Relaxed point defects in NaLi3Cs8As4Ge12 (R3)

Each is one defect in a periodic cell, named by the atoms that it adds and removes. Nearby atoms may have rearranged, and its site needn't be the most stable one. Unless it was free, the lattice is the bulk crystal's, which may come from another functional.

Ge in place of one Na atom (As8Cs16Ge25Li6Na, charge -2, atomic moments summing to 0.4 μB), relaxed in r2SCAN:
56
Lattice="-6.8556 11.8743 0 6.8556 11.8743 0 -6.8556 3.9581 -11.2031" pbc="T T T"
Cs -10.338 13.755 -9.856
Cs -6.935 19.758 -9.887
Cs -6.891 7.914 -9.849
Cs -3.514 13.944 -9.707
Ge -3.515 21.698 -9.697
Ge -3.362 9.931 -9.56
Ge -6.923 15.897 -9.607
As -0.002 15.886 -9.565
Cs -3.449 17.843 -8.479
Cs -3.559 5.822 -8.352
Cs -0.017 11.976 -8.433
Cs -6.845 11.868 -8.289
Li -3.577 21.802 -7.081
Li -6.625 15.689 -6.964
Li -3.464 10.076 -6.874
Ge -5.709 20.474 -6.365
Ge -1.384 8.556 -6.316
Ge 2.271 14.184 -6.273
Ge -2.046 15.134 -6.326
Ge -6.956 18.262 -6.29
Ge -2.96 12.659 -6.169
Ge -8.932 14.459 -6.163
Ge 0.488 15.965 -6.235
Ge -0.286 18.416 -6.197
As -5.708 8.674 -6.121
Ge -1.392 20.776 -6.044
As -5.042 14.011 -5.927
As -2.955 23.929 -5.897
Cs -3.564 5.852 -4.297
As -0.063 7.899 -4.282
Cs 0.098 11.856 -4.309
Cs -3.57 17.885 -4.327
Ge -3.238 14.16 -4.194
Ge 3.502 13.765 -4.08
Ge -0.127 19.803 -4.059
Cs -6.801 11.713 -3.959
Cs -6.808 15.674 -2.982
Cs -3.347 10.004 -2.927
Cs 3.45 9.926 -2.717
Cs -0.099 15.819 -2.71
Na 0.01 7.897 -1.522
Li -3.421 13.908 -1.505
Li 3.43 13.786 -1.441
Li 0.035 19.848 -1.406
Ge -2.295 6.636 -0.572
Ge 3.377 16.283 -0.562
As 2.064 18.409 -0.554
Ge -0.01 10.502 -0.48
Ge -5.565 12.61 -0.471
Ge -1.317 12.646 -0.491
Ge 5.624 12.627 -0.494
As 1.201 12.685 -0.48
Ge -2.115 18.578 -0.456
Ge 2.227 6.613 -0.445
As -3.331 16.37 -0.401
Ge -0.009 22.32 -0.431

Ge in place of one Li atom (As8Cs16Ge25Li5Na2, charge +1), relaxed in r2SCAN:
56
Lattice="-6.8556 11.8743 0 6.8556 11.8743 0 -6.8556 3.9581 -11.2031" pbc="T T T"
As -4.72 22.444 -11.19
Cs -6.758 7.78 -9.853
Cs -3.501 13.812 -9.882
As -0.049 15.779 -9.907
Cs -6.947 19.733 -9.908
Cs -10.41 13.929 -9.794
Ge -3.349 9.894 -9.62
Ge -6.926 15.879 -9.602
Ge -3.269 21.497 -9.347
Cs -3.495 17.612 -8.523
Cs -6.829 11.915 -8.427
Cs -0.096 11.963 -8.418
Cs -10.225 17.828 -8.448
Na -0.182 15.873 -7.176
Li -3.458 9.824 -6.994
Li -6.822 15.803 -6.981
Ge -3.123 21.86 -6.742
Ge -5.365 20.535 -6.518
Ge -1.002 8.813 -6.286
Ge -6.653 18.406 -6.259
Ge -1.343 19.928 -6.281
As -3.795 24.573 -6.227
As -5.787 8.84 -6.121
Ge -2.318 14.486 -6.073
Ge -9.035 14.63 -6.113
Ge -3.529 12.28 -6.044
As -4.817 14.422 -6.037
Ge 2.189 15.114 -5.917
Ge 0.539 18.246 -5.937
Cs -7.043 11.848 -4.351
As 0.369 8.105 -4.303
Cs -0.037 11.958 -4.171
Cs -3.463 17.649 -4.184
Ge -0.106 19.868 -4.053
Cs -3.133 6.134 -4.048
Ge -3.532 13.748 -3.984
Ge 3.42 13.911 -4.041
Cs 3.408 9.885 -2.782
Cs -3.533 10.032 -2.787
Cs -6.802 15.678 -2.799
Cs -0.009 15.845 -2.767
Na -0.041 7.885 -1.538
Li 3.32 13.816 -1.398
Li -3.439 13.908 -1.355
Li 0.097 19.716 -1.362
Ge -0.046 22.275 -0.764
Ge -5.635 12.59 -0.731
Ge 5.547 12.578 -0.731
Ge 2.235 6.603 -0.491
Ge -0.017 10.479 -0.463
Ge -1.342 12.612 -0.469
As 1.166 12.682 -0.47
As -3.329 16.353 -0.462
Ge -2.099 18.541 -0.507
Ge 3.375 16.31 -0.311
Ge -2.215 6.666 -0.183

Ge in place of one Li atom (As8Cs16Ge25Li5Na2, charge +3), relaxed in r2SCAN:
56
Lattice="-6.8556 11.8743 0 6.8556 11.8743 0 -6.8556 3.9581 -11.2031" pbc="T T T"
Cs -6.763 7.837 -9.947
Cs -10.39 13.863 -9.857
Cs -6.995 19.708 -9.949
Cs -3.5 13.846 -9.838
As -0.024 15.811 -9.781
Ge -3.391 9.9 -9.633
Ge -6.92 15.895 -9.59
Ge -3.137 21.526 -9.509
Cs -10.262 17.833 -8.589
Cs -0.196 11.943 -8.483
Cs -3.399 17.61 -8.477
Cs -6.747 11.942 -8.426
Li -3.555 9.907 -7.013
Li -6.699 15.803 -6.984
Na 0.108 15.77 -7.018
Ge -3.467 21.892 -6.993
Ge -5.574 20.502 -6.692
Ge -1.161 8.8 -6.306
Ge -0.075 18.514 -6.278
Ge 2.292 14.137 -6.178
Ge -9.001 14.701 -6.176
Ge -6.775 18.362 -6.215
As -5.922 8.908 -6.15
Ge -2.206 14.536 -6.075
Ge -3.419 12.335 -6.035
As -4.7 14.482 -6.001
Ge -1.627 20.413 -5.977
As -2.722 24.185 -5.733
As 0.303 8.151 -4.373
Cs -3.526 6.17 -4.279
Cs -0.051 11.881 -4.151
Cs -3.504 17.662 -4.159
Cs -6.63 11.88 -4.085
Ge -3.39 13.8 -3.972
Ge 3.396 13.905 -3.964
Ge -0.166 19.905 -4.037
Cs -6.824 15.734 -2.81
Cs 3.421 9.929 -2.654
Cs -3.385 10.049 -2.706
Cs -0.133 15.774 -2.715
Na -0.009 7.919 -1.591
Li -3.437 13.906 -1.357
Li 3.377 13.782 -1.287
Li 0.041 19.758 -1.305
Ge -5.571 12.593 -0.585
Ge 5.619 12.6 -0.639
Ge -0.002 22.287 -0.622
Ge 2.201 6.595 -0.514
Ge -1.32 12.622 -0.472
As 1.185 12.675 -0.459
As -3.356 16.351 -0.467
Ge -2.139 18.548 -0.512
Ge -2.308 6.726 -0.4
Ge -0.009 10.477 -0.43
Ge 3.266 16.316 -0.426
As 2.072 18.462 -0.053

Ge in place of one Li atom (As8Cs16Ge25Li5Na2, charge -1), relaxed in r2SCAN:
56
Lattice="-6.8556 11.8743 0 6.8556 11.8743 0 -6.8556 3.9581 -11.2031" pbc="T T T"
Ge -9.097 10.615 -11.127
Cs -6.91 19.816 -9.956
Cs -3.549 13.842 -9.893
As -0.078 15.804 -9.875
Cs -10.471 13.849 -9.779
Cs -6.834 7.854 -9.711
Ge -3.355 9.921 -9.614
Ge -6.908 15.877 -9.617
Ge -3.906 21.92 -9.245
Cs -10.262 17.781 -8.586
Cs -3.473 17.786 -8.519
Cs -6.979 11.883 -8.381
Cs -0.121 12.017 -8.347
Na -0.271 15.855 -7.131
Li -3.448 9.788 -6.987
Li -6.84 15.873 -6.976
Ge -2.97 21.816 -6.703
Ge -5.229 20.64 -6.446
Ge -0.88 8.895 -6.275
Ge -6.53 18.499 -6.327
As -5.771 8.797 -6.073
Ge -9.048 14.64 -6.135
Ge -1.338 19.899 -6.105
As -3.707 24.507 -6.134
Ge -3.612 12.246 -6.039
As -4.908 14.388 -5.994
Ge -2.408 14.456 -6.04
Ge 2.169 15.068 -6.011
Ge 0.583 18.196 -5.968
Cs -2.942 6.17 -4.581
As 0.37 8.061 -4.26
Cs -7.11 11.798 -4.326
Cs -0.04 11.985 -4.138
Cs -3.485 17.577 -4.135
Ge -3.617 13.679 -3.957
Ge 3.388 14.011 -4.035
Ge 0.008 19.736 -3.973
Cs -3.397 21.704 -2.898
Cs 0.205 15.954 -2.774
Cs -3.573 9.808 -2.743
Cs -0.174 3.872 -2.608
Na -0.161 7.8 -1.478
Li -3.451 13.91 -1.358
Li 3.388 13.964 -1.321
As 2.521 18.279 -1.28
Li 0.286 19.582 -1.216
Ge 5.509 12.482 -0.736
Ge -5.663 12.556 -0.724
Ge -0.041 22.206 -0.678
Ge 2.258 6.656 -0.497
Ge 0.011 10.485 -0.495
Ge -1.334 12.61 -0.475
As 1.179 12.709 -0.484
Ge -2.072 18.546 -0.501
As -3.349 16.372 -0.448
Ge 3.471 16.338 -0.016

Ge in place of one Li atom (As8Cs16Ge25Li5Na2, charge -3), loosely relaxed in r2SCAN:
56
Lattice="-6.8556 11.8743 0 6.8556 11.8743 0 -6.8556 3.9581 -11.2031" pbc="T T T"
Ge -9.168 10.618 -11.107
Cs -3.56 13.884 -9.915
As -0.118 15.861 -9.891
Cs -6.955 19.832 -9.923
Cs -6.85 7.878 -9.782
Ge -3.428 9.967 -9.686
Cs -10.525 13.821 -9.738
Ge -6.913 15.857 -9.59
Ge -3.856 21.781 -9.174
Cs -0.095 11.892 -8.373
Cs -3.471 17.94 -8.416
Cs -3.418 5.961 -8.293
Cs -7.096 11.777 -8.305
Na -0.12 15.808 -7.141
Li -3.51 9.936 -7.035
Li -6.934 15.892 -6.927
Ge -2.994 21.286 -6.756
Ge -5.593 20.801 -6.432
Ge -6.726 18.522 -6.332
Ge -1.353 8.703 -6.235
Ge -0.85 20.365 -6.245
As -3.559 24.208 -6.156
Ge -3.54 12.408 -6.129
Ge -9.067 14.489 -6.147
As -4.9 14.499 -5.959
Ge -2.409 14.664 -6.035
Ge 2.172 14.864 -5.952
Ge 0.472 18.186 -5.887
As -5.031 8.419 -5.759
Cs -6.956 11.673 -4.407
Cs -3.395 17.955 -4.368
Cs -2.937 5.796 -4.258
As 0.114 8.101 -4.278
Cs -0.07 11.942 -4.247
Ge 3.411 13.785 -4.059
Ge -3.553 13.732 -3.975
Ge 0.048 19.824 -3.98
Cs -3.415 21.787 -3.094
Cs -6.815 15.665 -2.762
Cs 0.205 15.956 -2.8
Cs -3.446 9.74 -2.734
Na -0.211 7.782 -1.47
Li 3.417 13.977 -1.378
Li -3.428 13.894 -1.337
Li 0.191 19.647 -1.28
As 2.383 18.396 -1.153
Ge 5.534 12.531 -0.795
Ge -5.638 12.536 -0.725
Ge -0.071 22.226 -0.673
Ge 2.242 6.654 -0.627
Ge -2.096 18.569 -0.553
Ge 0.001 10.485 -0.484
As 1.189 12.702 -0.453
As -3.347 16.386 -0.498
Ge -1.325 12.618 -0.449
Ge 3.376 16.346 -0.115

Ge in place of one Li atom (As8Cs16Ge25Li5Na2, charge +2, atomic moments summing to 0.4 μB), relaxed in r2SCAN:
56
Lattice="-6.8556 11.8743 0 6.8556 11.8743 0 -6.8556 3.9581 -11.2031" pbc="T T T"
As -4.707 22.435 -11.148
Cs -6.752 7.766 -9.87
Cs -3.505 13.829 -9.884
Cs -10.413 13.933 -9.916
As -0.043 15.801 -9.926
Cs -6.948 19.726 -9.892
Ge -3.35 9.892 -9.615
Ge -6.952 15.859 -9.62
Ge -3.208 21.512 -9.331
Cs -6.774 11.894 -8.47
Cs -0.144 11.944 -8.455
Cs -3.48 17.603 -8.51
Cs -10.23 17.889 -8.487
Na -0.162 15.819 -7.192
Li -3.439 9.838 -6.995
Li -6.791 15.813 -7.006
Ge -3.112 21.829 -6.739
Ge -5.353 20.536 -6.521
Ge -0.982 8.816 -6.273
Ge -9.098 14.586 -6.267
Ge -6.63 18.404 -6.262
Ge -1.333 19.976 -6.245
As -3.803 24.531 -6.249
As -5.741 8.781 -6.112
Ge -3.544 12.285 -6.053
As -4.797 14.445 -6.064
Ge -2.296 14.469 -6.043
Ge 0.465 18.211 -5.929
Ge 2.281 15.3 -5.783
Cs -7.037 11.834 -4.374
As 0.397 8.086 -4.301
Cs -0.125 11.891 -4.151
Cs -3.442 17.647 -4.178
Ge 3.275 13.792 -4.059
Cs -3.163 6.298 -3.957
Ge -3.566 13.747 -3.987
Ge -0.08 19.859 -4.028
Cs -3.542 10.091 -2.796
Cs -6.772 15.727 -2.788
Cs 3.408 9.848 -2.738
Cs -0.081 15.825 -2.707
Na -0.022 7.891 -1.532
Li -3.452 13.919 -1.366
Li 3.33 13.815 -1.344
Li 0.116 19.7 -1.331
Ge -5.638 12.596 -0.762
Ge 5.548 12.558 -0.763
Ge -0.031 22.266 -0.765
Ge 2.243 6.605 -0.485
Ge -0.041 10.491 -0.501
Ge -1.352 12.633 -0.48
As 1.154 12.685 -0.471
As -3.325 16.353 -0.455
Ge -2.094 18.54 -0.502
Ge 3.372 16.299 -0.266
Ge -2.2 6.657 -0.187

Ge in place of one Li atom (As8Cs16Ge25Li5Na2, charge -2, atomic moments summing to 0.4 μB), loosely relaxed in r2SCAN:
56
Lattice="-6.8556 11.8743 0 6.8556 11.8743 0 -6.8556 3.9581 -11.2031" pbc="T T T"
Ge -9.151 10.705 -11.176
Ge -3.33 20.325 -11.199
Cs -3.534 13.877 -9.938
As -0.106 15.815 -9.918
Cs -6.864 19.883 -9.933
Cs -10.488 13.887 -9.753
Cs -6.846 7.888 -9.68
Ge -3.372 9.93 -9.61
Ge -6.897 15.885 -9.598
Ge -3.776 21.902 -9.159
Cs -6.934 11.907 -8.421
Cs -0.097 11.942 -8.364
Cs -10.217 17.862 -8.44
Cs -3.468 17.887 -8.442
Na -0.26 15.753 -7.186
Li -3.467 9.782 -6.943
Li -6.859 15.966 -6.927
Ge -2.712 21.821 -6.739
Ge -5.355 20.894 -6.468
Ge -6.529 18.6 -6.359
Ge -1.155 8.766 -6.286
Ge -9.067 14.65 -6.134
Ge -1.222 19.944 -6.13
As -3.621 24.44 -6.14
As -5.556 8.559 -6.011
Ge -3.633 12.273 -6.044
As -4.942 14.408 -5.966
Ge -2.442 14.489 -6.037
Ge 2.133 14.998 -5.99
Ge 0.526 18.042 -5.902
Cs -2.965 6.035 -4.452
Cs -7.078 11.694 -4.403
As 0.261 8.158 -4.308
Cs -0.057 11.946 -4.214
Cs -3.501 17.668 -4.186
Ge 3.394 13.959 -4.038
Ge 0.021 19.674 -3.959
Ge -3.624 13.687 -3.948
Cs -3.413 21.725 -3.022
Cs -3.53 9.722 -2.782
Cs 0.159 15.891 -2.746
Cs -0.123 3.842 -2.646
Na -0.149 7.816 -1.525
Li -3.453 13.903 -1.337
Li 3.401 13.996 -1.317
As 2.408 18.256 -1.202
Li 0.233 19.594 -1.233
Ge -5.667 12.548 -0.757
Ge 5.505 12.488 -0.797
Ge -0.054 22.207 -0.717
Ge 2.231 6.643 -0.498
Ge 0.015 10.505 -0.489
Ge -1.328 12.63 -0.452
As 1.183 12.732 -0.468
Ge -2.099 18.56 -0.501
As -3.35 16.375 -0.444

Ge in place of one As atom (As7Cs16Ge25Li6Na2, charge +1), relaxed in r2SCAN:
56
Lattice="-6.8556 11.8743 0 6.8556 11.8743 0 -6.8556 3.9581 -11.2031" pbc="T T T"
Cs -10.355 13.829 -10.096
Cs -6.848 19.792 -9.89
Cs -6.878 7.87 -9.843
Cs -3.462 13.893 -9.816
As 0.051 15.809 -9.804
Ge -3.451 21.687 -9.675
Ge -3.336 9.923 -9.599
Ge -6.926 15.898 -9.583
Cs -6.815 11.84 -8.454
Cs -10.256 17.934 -8.5
Cs -3.445 17.819 -8.408
Cs -6.887 23.704 -8.443
Li -3.425 21.796 -7.072
Li -3.493 9.891 -6.972
Na 0.069 15.76 -7.034
Li -6.773 15.911 -6.978
Ge -3.273 24.423 -6.517
Ge -1.268 8.683 -6.274
Ge -6.844 18.396 -6.31
Ge -5.599 20.6 -6.276
As -5.666 8.731 -6.084
Ge -3.477 12.366 -6.079
Ge -2.316 14.604 -6.082
Ge -0.024 18.419 -6.12
Ge -1.321 20.591 -6.069
As -4.824 14.467 -6.016
Ge -8.846 14.521 -5.94
Ge 1.981 14.124 -5.601
Cs -3.437 6.097 -4.224
As 0.01 7.926 -4.246
Cs -6.76 11.77 -4.202
Cs -3.523 17.791 -4.244
Cs -0.262 11.684 -4.097
Ge -3.489 13.806 -3.991
Ge -0.056 19.812 -4.019
Ge 3.667 13.965 -3.88
Cs -3.533 9.871 -2.858
Cs 3.41 9.883 -2.786
Cs -6.795 15.856 -2.773
Cs -0.073 15.858 -2.752
Na 0.021 7.937 -1.495
Li -3.418 13.933 -1.372
Li 0.055 19.781 -1.386
Li 3.387 13.789 -1.233
Ge -5.57 12.615 -0.659
Ge 0.004 22.301 -0.656
Ge 5.62 12.612 -0.618
Ge 3.423 16.303 -0.576
Ge -2.246 6.644 -0.538
Ge 2.235 6.598 -0.467
Ge -1.322 12.639 -0.463
As 2.107 18.422 -0.506
Ge -2.104 18.593 -0.486
Ge 0.015 10.505 -0.437
As 1.183 12.706 -0.438
As -3.289 16.377 -0.443

Ge in place of one As atom (As7Cs16Ge25Li6Na2, charge -3), relaxed in r2SCAN:
56
Lattice="-6.8556 11.8743 0 6.8556 11.8743 0 -6.8556 3.9581 -11.2031" pbc="T T T"
Cs -10.418 13.769 -9.867
Cs -3.337 13.903 -9.911
Cs -6.948 7.835 -9.823
Ge 0.05 15.844 -9.762
Cs -6.937 19.766 -9.837
Ge -3.379 9.859 -9.631
Ge -6.996 15.95 -9.592
Ge -3.507 21.667 -9.572
Cs -3.522 5.963 -8.492
Cs -0.094 11.873 -8.335
Cs -3.564 17.67 -8.274
Cs -6.477 12.146 -8.099
Li -3.498 9.929 -6.994
Na -0.145 15.747 -7.011
Li -6.972 15.858 -6.989
Li -3.453 21.81 -6.927
Ge -1.313 8.761 -6.265
Ge -2.561 14.598 -6.274
Ge -6.961 18.302 -6.303
Ge -5.647 20.457 -6.263
As -5.65 8.758 -6.054
Ge 2.104 14.373 -6.053
Ge -9.102 14.692 -6.113
Ge 0.009 18.408 -6.114
Ge -1.302 20.55 -6.051
As -3.243 24.267 -5.981
Ge -2.83 12.092 -5.934
As -4.995 15.012 -5.843
Cs -3.497 5.981 -4.263
As -0.122 7.848 -4.247
Cs -6.784 11.945 -4.2
Ge -3.521 13.77 -4.166
Cs -3.504 17.811 -4.212
Cs 0.285 11.627 -4.083
Ge 3.479 13.916 -3.98
Ge -0.018 19.792 -4.005
Cs -3.413 10.049 -2.986
Cs -0.158 15.684 -2.921
Cs -6.821 15.804 -2.845
Cs -3.191 21.763 -2.77
Li -3.442 13.89 -1.576
Na -0.02 7.924 -1.472
Li 0.099 19.842 -1.378
Li 3.463 13.766 -1.349
Ge -5.522 12.644 -0.612
Ge -1.309 12.601 -0.556
Ge 5.652 12.615 -0.635
Ge 0.078 22.314 -0.637
Ge 2.263 6.6 -0.522
As -3.289 16.355 -0.546
Ge -2.069 18.554 -0.472
Ge -2.276 6.589 -0.449
Ge 0.078 10.501 -0.393
As 1.207 12.731 -0.399
Ge 3.363 16.247 -0.44
As 2.077 18.385 -0.434

As in place of one Cs atom (As9Cs15Ge24Li6Na2, charge +2), relaxed in r2SCAN:
56
Lattice="-6.8556 11.8743 0 6.8556 11.8743 0 -6.8556 3.9581 -11.2031" pbc="T T T"
As -4.313 11.804 -10.844
As 0.093 15.929 -9.82
Cs -7.145 7.817 -9.68
Cs -10.541 13.669 -9.75
Cs -6.645 19.975 -9.635
Ge -3.439 21.745 -9.582
Ge -7.143 15.748 -9.491
Ge -3.438 10.051 -9.318
Cs -3.508 16.476 -8.979
Cs -0.368 12.241 -8.464
Cs -3.545 5.995 -8.244
Cs -6.865 11.934 -8.119
Na -0.016 15.978 -7.044
Li -3.447 21.846 -6.963
Li -6.782 15.867 -6.761
Li -3.454 9.988 -6.681
Ge -6.915 18.429 -6.29
Ge -1.306 8.721 -6.21
Ge -5.642 20.624 -6.226
Ge 2.202 14.524 -6.126
Ge -9 14.667 -6.138
Ge -2.201 14.565 -5.972
Ge 0.113 18.555 -6.027
Ge -1.234 20.687 -6.037
As -3.296 24.311 -6.04
As -5.598 8.876 -5.926
As -4.712 14.533 -5.888
Ge -3.449 12.405 -5.844
Cs -3.457 17.923 -5.07
Cs 0.033 11.834 -4.448
Cs -3.455 6.01 -4.169
As -0.018 7.944 -4.2
Cs -6.85 11.95 -4.168
Ge 3.457 13.925 -4.026
Ge -0.067 19.923 -3.935
Ge -3.381 13.971 -3.839
Cs -6.912 15.832 -2.878
Cs -3.438 9.908 -2.778
Cs -0.058 16.007 -2.847
Cs -3.3 21.815 -2.747
Ge -4.186 18.107 -1.553
Na 0.109 7.802 -1.433
Li 3.46 13.904 -1.414
Li 0.22 19.917 -1.357
Li -3.416 14.075 -1.279
As 1.084 12.611 -0.745
Ge 5.727 12.705 -0.691
Ge -5.456 12.701 -0.62
Ge 0.081 22.401 -0.649
Ge -2.224 6.626 -0.469
Ge 3.366 16.311 -0.432
As 2.137 18.479 -0.44
Ge -2.027 18.636 -0.258
Ge -1.239 12.971 -0.185
Ge 0.489 10.348 -0.122
As -3.354 16.392 0.001

As in place of one Cs atom (As9Cs15Ge24Li6Na2, charge +4), loosely relaxed in r2SCAN:
56
Lattice="-6.8556 11.8743 0 6.8556 11.8743 0 -6.8556 3.9581 -11.2031" pbc="T T T"
As -3.747 12.218 -11.165
Ge -6.261 14.489 -11.186
Cs -10.319 13.631 -9.776
As -0.243 15.383 -9.819
Cs -6.532 20.038 -9.776
Ge -3.305 21.796 -9.7
Ge -3.1 10.204 -9.573
Cs -7.317 7.716 -9.448
Ge -7.163 15.878 -9.36
Cs -3.597 16.808 -8.709
Cs -6.594 11.962 -8.285
Cs -0.064 11.965 -8.265
Cs -3.442 6.182 -8.216
Li -3.329 21.86 -7.102
Na -0.038 15.973 -7.025
Li -3.403 10.023 -6.804
Li -6.702 15.891 -6.666
Ge -1.186 8.757 -6.327
Ge -8.948 14.727 -6.291
Ge -6.8 18.453 -6.339
Ge -5.515 20.622 -6.298
Ge 2.263 14.587 -6.214
As -3.244 24.363 -6.199
As -5.559 8.819 -6.04
Ge -1.217 20.66 -6.019
Ge -3.397 12.44 -5.886
Ge 0.116 18.517 -5.877
As -4.681 14.554 -5.816
Ge -2.182 14.624 -5.804
Cs -3.468 17.909 -4.494
Cs 0.015 11.921 -4.425
Cs -6.827 11.967 -4.355
As 0.045 8.013 -4.271
Cs -3.362 5.996 -4.228
Ge 3.587 13.94 -4.155
Ge 0.03 20.105 -3.929
Ge -3.437 13.844 -3.762
Cs -3.482 21.932 -3.268
Cs -3.309 9.843 -2.969
Cs -0.028 4.014 -2.851
Cs 0.052 15.985 -2.87
Na 0.268 8.088 -1.511
Li 3.302 13.968 -1.533
Li 0.37 19.83 -1.444
Li -3.586 13.929 -1.217
Ge 5.364 12.328 -0.859
As 0.998 12.776 -0.729
Ge 3.53 16.381 -0.563
As 2.337 18.58 -0.554
Ge -1.852 18.678 -0.617
Ge -2 6.664 -0.547
Ge -5.964 12.452 -0.469
As -3.179 16.575 -0.536
Ge 5.525 9.903 -0.236
Ge -1.319 12.938 -0.128
Ge 1.756 6.073 -0.003

As in place of one Cs atom (As9Cs15Ge24Li6Na2, charge -2), loosely relaxed in r2SCAN:
56
Lattice="-6.8556 11.8743 0 6.8556 11.8743 0 -6.8556 3.9581 -11.2031" pbc="T T T"
As -4.203 12.011 -10.875
Cs -10.395 13.963 -9.76
As 0.138 15.989 -9.845
Cs -7.125 7.812 -9.668
Ge -3.447 9.632 -9.746
Ge -6.931 15.987 -9.568
Ge -3.28 22 -9.633
Cs -3.392 15.04 -9.382
Cs -6.043 19.563 -9.402
Cs -0.557 11.888 -8.702
Cs -3.412 6.065 -8.316
Cs -6.799 12.047 -8.345
Li -3.543 9.977 -7.092
Na -0.074 15.96 -7.06
Li -6.758 15.983 -6.937
Li -3.474 21.936 -6.949
Ge -1.307 8.792 -6.271
As -5.647 8.873 -5.969
Ge -3.519 12.399 -6.005
As -4.724 14.58 -5.966
Ge -8.962 14.726 -6.045
Ge 2.229 14.662 -6.044
Ge -6.921 18.499 -6.003
Ge 0.005 18.563 -5.999
Ge -5.653 20.686 -5.96
Ge -1.302 20.7 -6.008
As -3.335 24.411 -6.001
Ge -2.216 14.556 -5.874
Cs -3.484 17.847 -4.547
Cs -3.559 6.112 -4.215
Cs -6.922 11.953 -4.246
Cs 0.013 12.002 -4.187
As -0.288 8.172 -4.048
Ge 3.479 13.995 -3.953
Ge -3.548 13.795 -3.89
Ge -0.072 19.977 -3.919
Cs -0.185 4.007 -2.916
Cs -3.434 10.058 -2.741
Cs 0.059 15.981 -2.733
Cs 3.458 10.012 -2.644
Li -3.687 14.316 -1.386
Na 0.33 7.905 -1.314
Li -0.06 19.836 -1.294
Li 3.415 13.988 -1.246
Ge 2.301 5.699 -0.778
Ge -5.499 12.638 -0.742
Ge 5.685 12.735 -0.669
Ge -2.273 6.994 -0.597
Ge -2.215 18.396 -0.617
Ge -0.012 22.386 -0.634
Ge -0.047 10.662 -0.476
Ge 3.554 16.567 -0.491
As 1.24 12.802 -0.403
As 2.097 18.591 -0.39
Ge -1.299 13.07 -0.339
As -2.101 15.568 -0.003

As in place of one Cs atom (As9Cs15Ge24Li6Na2, charge -4), loosely relaxed in r2SCAN:
56
Lattice="-6.8556 11.8743 0 6.8556 11.8743 0 -6.8556 3.9581 -11.2031" pbc="T T T"
Cs -6.911 19.81 -10.155
Cs -10.273 13.81 -9.905
Cs -6.806 7.903 -9.82
Cs -3.449 13.85 -9.78
Ge -6.909 15.833 -9.588
As 0 15.839 -9.564
Ge -3.368 9.925 -9.521
Ge -3.299 21.68 -9.538
Cs -6.862 23.813 -8.561
Cs -6.866 11.898 -8.458
Cs -10.248 17.714 -8.544
Cs -3.358 17.788 -8.498
Li -6.791 15.841 -6.973
Li -3.353 21.839 -6.958
Li -3.542 9.78 -6.935
Ge 2.291 14.182 -6.497
Ge -6.742 18.414 -6.484
Ge -5.622 20.679 -6.462
Ge -6.371 6.839 -6.366
Ge -1.281 8.629 -6.252
Ge -2.456 14.601 -6.193
Ge -3.429 12.277 -6.102
As -4.944 14.262 -6.135
Ge -1.408 20.342 -6.081
As -2.918 24.219 -6.107
As -5.894 9.286 -6.027
Ge -8.987 14.722 -6.049
Na 0.108 15.886 -5.558
As 0.2 7.869 -4.364
Cs -0.113 12.159 -4.16
Ge 3.249 13.835 -4.171
Ge -3.601 13.781 -4.065
Ge 0.078 19.763 -4.106
Cs -3.696 5.725 -3.993
Cs -6.971 11.958 -3.969
Cs -3.119 17.569 -4.027
As -0.012 15.932 -2.818
Cs -3.347 21.759 -2.761
Cs -0.004 3.863 -2.685
Cs -3.64 9.909 -2.747
Li -2.021 14.733 -2.017
Li 1.765 14.551 -1.89
Li 0.114 18.175 -1.835
Na -0.004 7.917 -1.639
Ge -1.109 12.703 -0.521
Ge -2.077 6.49 -0.448
Ge -0.135 10.399 -0.42
As 1.418 12.366 -0.385
Ge -5.533 12.567 -0.419
Ge 5.607 12.694 -0.4
Ge 3.284 16.337 -0.428
As -3.545 16.409 -0.373
Ge -2.176 18.548 -0.434
Ge -0.087 22.287 -0.417
Ge 2.166 6.75 -0.312
As 2.298 18.672 -0.294

As in place of one Cs atom (As9Cs15Ge24Li6Na2, charge +1, atomic moments summing to 0.4 μB), relaxed in r2SCAN:
56
Lattice="-6.8556 11.8743 0 6.8556 11.8743 0 -6.8556 3.9581 -11.2031" pbc="T T T"
As -4.228 11.673 -10.928
As 0.12 15.957 -9.806
Cs -10.463 13.86 -9.713
Cs -6.479 19.754 -9.651
Cs -7.263 7.75 -9.595
Ge -7.079 15.915 -9.603
Ge -3.421 21.86 -9.531
Ge -3.453 9.93 -9.36
Cs -3.401 14.952 -9.442
Cs -0.08 12.049 -8.296
Cs -3.494 6.034 -8.244
Cs -6.915 12.011 -8.198
Na -0.055 16.012 -7.046
Li -6.832 15.943 -6.894
Li -3.437 21.917 -6.899
Li -3.492 10.003 -6.723
Ge -1.328 8.809 -6.162
Ge -6.956 18.505 -6.242
Ge -5.671 20.694 -6.195
Ge -3.505 12.431 -5.968
As -4.73 14.59 -5.979
Ge -2.208 14.569 -5.965
Ge 2.171 14.627 -5.983
Ge -9.018 14.713 -6.019
Ge 0.111 18.587 -5.988
Ge -1.227 20.725 -5.992
As -3.37 24.384 -5.96
As -5.594 8.902 -5.864
Cs -3.482 17.933 -5.295
As -0.043 8.012 -4.158
Cs -0.009 11.924 -4.246
Cs -6.897 11.972 -4.183
Cs -3.472 6.058 -4.109
Ge -3.492 13.924 -3.913
Ge 3.458 13.973 -3.914
Ge -0.077 19.941 -3.888
Cs -6.885 15.863 -2.874
Cs 3.474 9.959 -2.776
Cs -0.134 16.013 -2.804
Cs -3.408 9.973 -2.738
Ge -3.959 18.016 -1.65
Na 0.236 7.809 -1.408
Li -3.462 14.008 -1.36
Li 3.412 13.979 -1.258
Li 0.231 19.951 -1.318
Ge -5.524 12.677 -0.677
Ge 5.673 12.748 -0.629
As 1.1 12.757 -0.585
Ge -0.022 22.405 -0.618
Ge -2.16 6.793 -0.377
Ge 0.158 10.5 -0.373
Ge -1.354 12.83 -0.409
Ge 3.458 16.47 -0.418
As 2.197 18.616 -0.394
Ge -1.904 18.561 -0.173
As -3.232 16.29 -0.055
